Relaxed surfaces of CaCu4P2 (P42/mnm)

Miller indices refer to the conventional cell with roughly a = 7.2 Å, c = 3.8 Å. A slab's termination, or an adsorbate's site, needn't be the most stable one. Unless it was free, the lattice is the bulk crystal's, which may come from another functional.

A (211) slab (10 Ca, 40 Cu and 20 P atoms), relaxed in r2SCAN:
70
Lattice="8.1758 0 0 -3.4744 9.8682 0 0 0 26.4815" pbc="T T F"
P 4.113 1.772 7.639
P 0.029 1.496 7.843
Cu 1.789 9.675 7.795
Ca -1.224 9.481 8.043
Cu 3.174 7.404 8.113
Cu 2.011 2.624 8.218
Ca 4.667 4.514 8.207
P 1.003 7.619 8.385
Cu -0.274 3.667 8.541
Cu 1.542 5.427 8.533
Cu -0.854 6.294 8.668
Cu 6.116 1.889 8.851
P 5.268 7.314 8.898
Cu 4.045 9.53 9.11
Cu 3.709 1.912 9.969
P 2.427 4.001 10.081
Cu 1.578 9.596 10.236
P 6.451 3.712 10.369
Cu 0.224 4.995 10.652
Cu -0.022 7.645 10.698
Ca 0.64 1.846 10.768
Cu 5.925 6.014 10.814
Ca 2.951 6.826 10.827
Cu -2.518 8.598 10.905
P 2.895 0.026 11.132
Cu 4.346 4.077 11.411
P 3.547 9.605 11.471
Cu 5.787 1.832 11.627
Cu 1.914 4.213 12.43
P 0.665 6.29 12.534
Cu 3.314 1.918 12.574
P 4.759 5.945 12.877
Cu -1.479 7.266 13.027
Ca -1.124 4.134 13.241
Ca 1.227 9.068 13.241
Cu -1.792 9.867 13.203
Cu 4.246 8.269 13.279
Cu 7.408 1.001 13.454
P 1.17 2.322 13.604
P 5.263 1.977 13.947
Cu 2.615 6.349 13.908
Cu 4.014 4.054 14.051
Cu 0.142 6.435 14.854
P -1.093 8.53 15.011
Cu 1.582 4.19 15.071
P 3.034 8.241 15.349
Cu -3.204 9.537 15.576
Ca 2.977 1.441 15.655
Cu 0.003 2.253 15.667
Ca 5.289 6.421 15.713
Cu 5.95 0.622 15.784
Cu 5.704 3.273 15.83
P -0.523 4.555 16.112
Cu 0.876 8.54 16.245
P 3.502 4.266 16.4
Cu 2.22 6.355 16.512
Cu -1.591 8.606 17.372
P 0.661 0.953 17.583
Cu -0.187 6.378 17.63
Cu 6.783 1.973 17.813
Cu 4.386 2.84 17.949
Cu 6.203 4.6 17.94
P 4.926 0.648 18.096
Ca 1.261 3.754 18.275
Cu 3.917 5.643 18.264
Cu 2.755 0.863 18.369
Ca 3.678 8.654 18.439
P -2.276 6.771 18.639
Cu 0.665 8.46 18.687
P 1.816 6.495 18.843

A (221) slab (10 Ca, 40 Cu and 20 P atoms), relaxed in r2SCAN with the first 28 atoms held:
70
Lattice="10.2607 0 0 5.1304 9.1177 0 0 0 25.3648" pbc="T T F"
Cu 2.977 2.386 10.703
Cu 7.283 2.386 10.703
Ca 5.13 4.673 10.691
P 8.008 4.673 10.691
P 12.514 4.673 10.691
Cu 7.283 6.961 10.679
Cu 13.238 6.961 10.679
Cu 8.964 9 11.032
Cu 11.558 9 11.032
P 5.13 1.848 11.493
Ca 10.261 6.231 11.751
P 10.261 1.496 12.009
Cu 8.964 3.462 12.471
Cu 11.558 3.462 12.471
Cu 2.153 0.959 12.799
Cu 8.108 0.959 12.799
Cu 7.283 5.501 12.823
Cu 13.238 5.501 12.823
Ca 5.13 7.789 12.811
P 8.008 7.789 12.811
P 12.514 7.789 12.811
Cu 3.833 2.998 13.152
Cu 6.427 2.998 13.152
P 5.13 4.963 13.614
Ca 5.13 0.229 13.872
P 10.261 4.612 14.13
Cu 8.964 6.577 14.591
Cu 11.558 6.577 14.591
Ca 10.261 0.031 7.563
P 5.13 4.444 7.666
Ca 5.13 1.566 8.361
Cu 3.852 6.214 8.445
Cu 6.409 6.214 8.445
P 2.234 1.547 8.495
P 8.026 1.547 8.495
Cu 3.082 3.809 8.623
Cu 7.179 3.809 8.623
Cu 8.049 8.459 8.725
Cu 12.472 8.459 8.725
Cu 8.917 6.037 9.063
Cu 11.604 6.037 9.063
P 10.261 7.843 9.075
Ca 10.261 3.156 9.528
P 5.13 7.58 9.866
Cu 1.293 0.437 10.375
Cu 8.967 0.437 10.375
Ca 10.261 1.844 14.887
Cu 8.115 4.138 14.898
Cu 12.406 4.138 14.898
Cu 7.236 8.584 14.871
Cu 13.285 8.584 14.871
P 2.878 1.82 14.957
P 7.383 1.82 14.957
Cu 3.876 6.055 15.312
Cu 6.385 6.055 15.312
P 5.13 8.007 15.778
Ca 5.13 3.395 16.226
Cu 3.761 0.426 16.527
Cu 6.499 0.426 16.527
P 10.261 7.772 16.567
Cu 8.053 7.127 16.861
Cu 12.468 7.127 16.861
Cu 1.993 2.698 16.968
Cu 8.268 2.698 16.968
P 2.805 4.912 17.03
P 7.456 4.912 17.03
Cu 1.273 0.283 17.098
Cu 8.988 0.283 17.098
Ca 10.261 4.948 17.394
P 10.261 2.019 17.922

A (111) slab (16 Ca, 64 Cu and 32 P atoms), relaxed in r2SCAN:
112
Lattice="8.1758 0 0 -3.4744 15.9783 0 0 0 27.1691" pbc="T T F"
Ca 8.104 0.045 7.6
P 2.694 10.998 7.718
Cu 3.299 8.906 8.138
Cu 4.883 10.834 8.126
Cu 5.072 0.912 8.192
Cu 6.643 2.857 8.184
P 4.48 3.025 8.544
Cu 5.314 5.132 8.538
Cu 2.617 1.749 8.562
Cu 0.937 9.82 8.57
Cu 3.475 12.929 8.61
Ca 2.205 4.854 8.761
Ca 0.498 12.745 8.766
P 0.524 2.499 8.927
P 2.378 14.928 8.937
P 4.083 6.986 8.983
P -1.23 10.499 8.974
P -0.031 6.62 9.142
P -1.754 14.573 9.119
Cu -0.669 4.507 9.827
Cu 1.913 7.725 9.826
Cu -2.45 12.434 9.821
Cu 0.176 15.695 9.818
Cu -0.499 8.634 10.241
Cu 6.081 6.684 10.28
Cu 4.356 14.591 10.337
Cu 1.258 0.618 10.351
Ca 4.688 9.397 10.575
Ca 6.445 1.408 10.651
Cu 3.449 2.195 10.848
Cu 5.041 4.181 10.822
Cu 1.614 10.145 10.937
Cu 3.299 12.212 10.964
Cu 0.959 3.075 11.222
Cu 3.642 6.417 11.237
Cu -0.815 11.047 11.239
Cu 1.906 14.416 11.234
P 2.891 4.266 11.807
P 1.144 12.253 11.76
Ca 0.603 6.116 12.02
Ca -1.142 14.085 12.012
P 4.167 0.327 12.074
P 7.011 3.845 12.076
P 2.427 8.317 12.099
P 5.269 11.833 12.103
P -1.684 7.952 12.256
P -3.418 15.934 12.3
Cu 2.004 1.141 12.818
Cu 5.761 5.804 12.815
Cu 0.241 9.091 12.873
Cu 4.033 13.797 12.869
Cu 6.1 0.014 13.419
Cu 7.72 2.024 13.426
Cu 4.37 8 13.397
Cu 5.986 10.003 13.397
Ca 4.712 2.816 13.575
Ca 2.954 10.774 13.595
Cu -0.054 11.565 13.743
Cu 1.68 3.586 13.772
Cu 3.296 5.589 13.772
Cu 1.566 13.575 13.75
Cu -0.751 4.498 14.296
Cu 0.158 15.77 14.3
Cu 1.905 7.785 14.354
Cu -2.514 12.448 14.351
P 1.173 5.637 14.913
P -0.566 13.634 14.87
P 2.397 1.757 15.067
P 5.239 5.272 15.07
Ca -1.113 7.473 15.149
P 0.654 9.744 15.093
P 3.499 13.262 15.095
Ca -2.843 15.483 15.157
P 6.522 1.336 15.409
P 4.775 9.324 15.362
Cu 0.305 2.543 15.93
Cu 4.024 7.173 15.932
Cu -1.47 10.514 15.947
Cu 2.285 15.152 15.935
Cu 4.367 1.378 16.205
Cu 6.051 3.444 16.233
Cu 2.624 9.408 16.347
Cu 4.217 11.394 16.321
Ca 1.221 12.182 16.518
Ca 2.978 4.193 16.594
Cu -1.768 12.971 16.818
Cu -0.165 14.977 16.832
Cu -0.011 4.956 16.928
Cu 1.585 6.905 16.89
Cu 1.94 1.155 17.348
Cu 5.753 5.864 17.343
Cu 0.159 9.082 17.342
Cu 4.015 13.873 17.351
P -0.479 6.969 18.027
P -2.231 14.995 18.051
P 0.72 3.091 18.195
P 3.583 6.603 18.186
P -1.034 11.09 18.242
P 1.813 14.64 18.233
Ca 7.168 0.845 18.403
Ca 5.46 8.735 18.408
Cu 4.19 0.66 18.559
Cu 6.729 3.77 18.6
Cu 2.352 8.458 18.631
P 3.186 10.564 18.625
Cu 5.049 11.84 18.607
Cu 2.782 2.755 19.043
Cu 4.366 4.683 19.031
Cu 1.023 10.733 18.985
Cu 2.594 12.677 18.977
P 4.972 2.591 19.451
Ca -0.439 13.545 19.569

A (110) slab (4 Ca, 16 Cu and 8 P atoms), relaxed in r2SCAN with the first 11 atoms held:
28
Lattice="3.7687 0 0 0 10.2607 0 0 0 23.9836" pbc="T T F"
P 0 5.13 10.387
Cu 1.884 1.297 10.487
Cu 1.884 8.964 10.487
Cu 0 2.977 11.343
Cu 0 7.283 11.343
Ca 0 0 12.64
P 1.884 2.253 12.64
Ca 1.884 5.13 12.64
P 1.884 8.008 12.64
Cu 0 2.977 13.937
Cu 0 7.283 13.937
Ca 0 5.13 7.469
Ca 1.884 0 7.606
P 1.884 2.852 7.576
P 1.884 7.409 7.576
Cu 0 2.177 8.767
Cu 0 8.083 8.767
P 0 0 9.747
Cu 1.884 3.837 9.68
Cu 1.884 6.424 9.68
Cu 1.884 1.269 14.86
Cu 1.884 8.991 14.86
P 0 5.13 15.157
Cu 1.884 3.811 15.537
Cu 1.884 6.45 15.537
P 0 0 15.699
Cu 0 2.205 16.182
Cu 0 8.056 16.182

A (201) slab (8 Ca, 32 Cu and 16 P atoms), relaxed in r2SCAN:
56
Lattice="7.2554 0 0 0 10.462 0 0 0 25.0692" pbc="T T F"
Cu 6.147 0.779 7.832
P 5.731 2.999 7.775
Ca 0.022 5.439 7.839
Cu 6.71 8.541 7.874
P 1.607 7.937 7.954
Cu 0.552 2.495 8.612
Cu 1.071 10.16 8.613
Cu 4.285 4.552 8.903
Cu 4.809 7.282 9.001
P 5.09 9.575 8.976
Ca 3.579 1.579 9.101
P 2.072 4.04 9.307
Cu 2.414 6.406 9.589
Cu 2.958 8.936 9.64
Cu 6.662 0.748 10.234
Cu 6.057 3.321 10.185
P 5.677 5.678 10.387
Ca 0 8.138 10.6
P 1.633 0.192 10.767
Cu 0.641 5.092 10.965
Cu 1.236 2.552 11.06
Cu 4.795 9.883 11.365
Cu 4.221 7.319 11.466
P 5.212 1.792 11.714
Ca 3.616 4.275 11.851
P 2.029 6.721 12.026
Cu 3.041 1.214 12.326
Cu 2.452 9.079 12.325
Cu 6.669 3.456 12.743
Cu 6.08 6.054 12.744
P 5.656 8.412 13.043
Ca 7.244 0.396 13.218
P 1.585 2.879 13.356
Cu 0.593 7.813 13.603
Cu 1.168 5.25 13.704
Cu 4.864 2.118 14.009
Cu 4.268 10.041 14.104
P 5.261 4.479 14.302
Ca 3.628 6.994 14.469
P 2.05 9.455 14.682
Cu 3.034 3.923 14.835
Cu 2.43 1.35 14.885
Cu 6.586 6.196 15.429
Cu 6.042 8.727 15.481
P 5.7 0.631 15.762
Ca 7.207 3.092 15.968
P 1.462 5.558 16.093
Cu 1.182 7.851 16.068
Cu 0.657 0.118 16.166
Cu 4.18 2.176 16.457
Cu 4.699 4.973 16.456
P 5.234 7.196 17.116
Cu 2.52 3.891 17.237
Cu 3.083 6.592 17.195
Ca 3.65 9.693 17.231
P 2.103 1.672 17.294

A (221) slab (20 Ca, 80 Cu and 40 P atoms), relaxed in r2SCAN:
140
Lattice="10.462 0 0 0.3987 17.8846 0 0 0 25.6228" pbc="T T F"
Ca 10.454 0.004 7.572
P 1.362 6.625 7.709
P 6.79 15.625 7.668
Ca 9.286 5.196 8.301
Ca 4.233 14.188 8.283
P 0.235 2.683 8.521
Cu 3.507 6.388 8.527
Cu 2.244 8.592 8.536
Cu 8.936 15.346 8.496
P 2.816 16.705 8.501
Cu 7.692 17.59 8.492
Cu 1.755 4.548 8.647
P 7.933 7.665 8.599
Cu 10.249 8.032 8.649
P 5.648 11.747 8.576
Cu 7.166 13.539 8.624
Cu 5.206 17.034 8.621
Cu 1.233 15.029 8.73
Cu 8.446 2.197 8.752
Cu 6.288 6.076 8.784
Cu 3.431 11.178 8.763
P 1.788 12.789 9.02
Cu 5.943 1.784 9.091
P 6.828 3.842 9.06
Cu 4.613 4.157 9.11
Cu 0.92 10.727 9.08
Cu 10.034 13.104 9.06
Ca 8.115 10.449 9.366
Ca 2.739 1.547 9.525
P 4.1 8.189 9.844
P 9.51 17.129 9.899
Cu 6.415 8.059 10.316
Cu 5.184 10.247 10.303
Cu 10.204 1.326 10.418
Cu 1.398 16.977 10.407
P 5.156 0.31 10.646
P 10.598 9.255 10.624
P 8.375 13.196 10.614
Cu 0.565 3.721 10.715
P 2.943 4.246 10.66
Cu 8.923 7.478 10.746
Cu 2.563 9.739 10.742
Cu 5.994 12.689 10.722
Cu 10.063 15 10.74
Ca 6.918 15.673 10.717
Cu 3.872 16.442 10.691
Cu 7.58 0.816 10.757
Cu 4.62 6.075 10.761
Ca 1.502 6.725 10.751
Cu 8.455 3.312 11.036
Cu 3.472 12.238 11.045
Cu 2.185 14.453 11.011
Cu 7.23 5.552 11.064
P 9.542 5.34 11.529
P 4.477 14.324 11.484
Ca 5.448 3.075 11.75
Ca 0.423 12.003 11.711
P 1.345 0.756 12.047
P 6.781 9.703 11.979
Cu 9.116 9.534 12.438
Cu 7.847 11.786 12.415
Cu 3.686 0.589 12.461
Cu 2.418 2.841 12.483
Cu 6.233 0.087 12.787
P 7.886 1.871 12.822
Cu 3.292 5.302 12.801
P 5.683 5.786 12.823
Cu 7.338 7.576 12.838
Ca 4.272 8.291 12.811
Cu 1.206 9.005 12.784
P 2.861 10.795 12.8
Cu 5.252 11.279 12.822
Cu 8.738 14.222 12.77
P 0.658 14.71 12.8
Cu 2.311 16.494 12.836
Ca 9.702 17.233 12.811
Cu 10.268 2.359 12.853
Cu 6.126 13.74 13.14
Cu 0.697 4.795 13.208
Cu 9.89 7.047 13.185
Cu 4.858 15.992 13.162
P 1.763 6.878 13.644
P 7.199 15.826 13.575
Ca 8.121 4.578 13.912
Ca 3.096 13.506 13.873
P 4.067 2.257 14.139
P 9.464 11.241 14.094
Cu 6.359 2.128 14.612
Cu 5.073 4.343 14.577
Cu 1.314 11.029 14.559
Cu 10.551 13.269 14.587
Cu 4.672 0.139 14.932
Ca 1.626 0.908 14.906
Cu 8.943 1.581 14.883
Cu 2.55 3.892 14.901
Cu 5.981 6.842 14.88
Cu 10.083 9.103 14.876
Ca 7.042 9.856 14.872
Cu 3.924 10.506 14.862
Cu 7.979 12.86 14.908
Cu 0.965 15.765 14.866
P 0.169 3.385 15.009
P 8.408 7.326 14.998
P 5.601 12.335 14.963
P 3.388 16.271 14.977
Cu 8.802 15.255 15.205
Cu 7.545 17.488 15.216
Cu 3.36 6.334 15.32
Cu 2.129 8.522 15.307
P 9.895 17.337 15.724
P 4.445 8.392 15.779
Ca 5.805 15.034 16.098
Ca 0.429 6.132 16.257
Cu 7.624 5.854 16.542
Cu 3.932 12.425 16.512
Cu 2.601 14.797 16.532
Cu 8.972 3.477 16.563
P 6.756 3.792 16.603
P 1.716 12.74 16.563
Cu 2.256 10.506 16.839
Cu 7.312 1.552 16.893
Cu 5.113 5.403 16.86
Cu 10.56 14.384 16.871
Cu 1.378 3.042 16.999
P 2.896 4.835 17.047
Cu 8.757 8.55 16.973
P 0.611 8.916 17.024
Cu 6.789 12.033 16.976
Cu 3.737 17.432 17.002
Cu 10.07 1.235 17.127
Cu 6.3 7.989 17.086
Cu 5.037 10.193 17.096
P 8.309 13.899 17.101
Cu 1.251 16.875 17.131
P 6.127 17.76 17.122
Ca 4.312 2.393 17.34
Ca 9.72 11.386 17.321
P 7.182 9.956 17.914
P 1.754 0.956 17.954
Ca 8.552 16.577 18.051
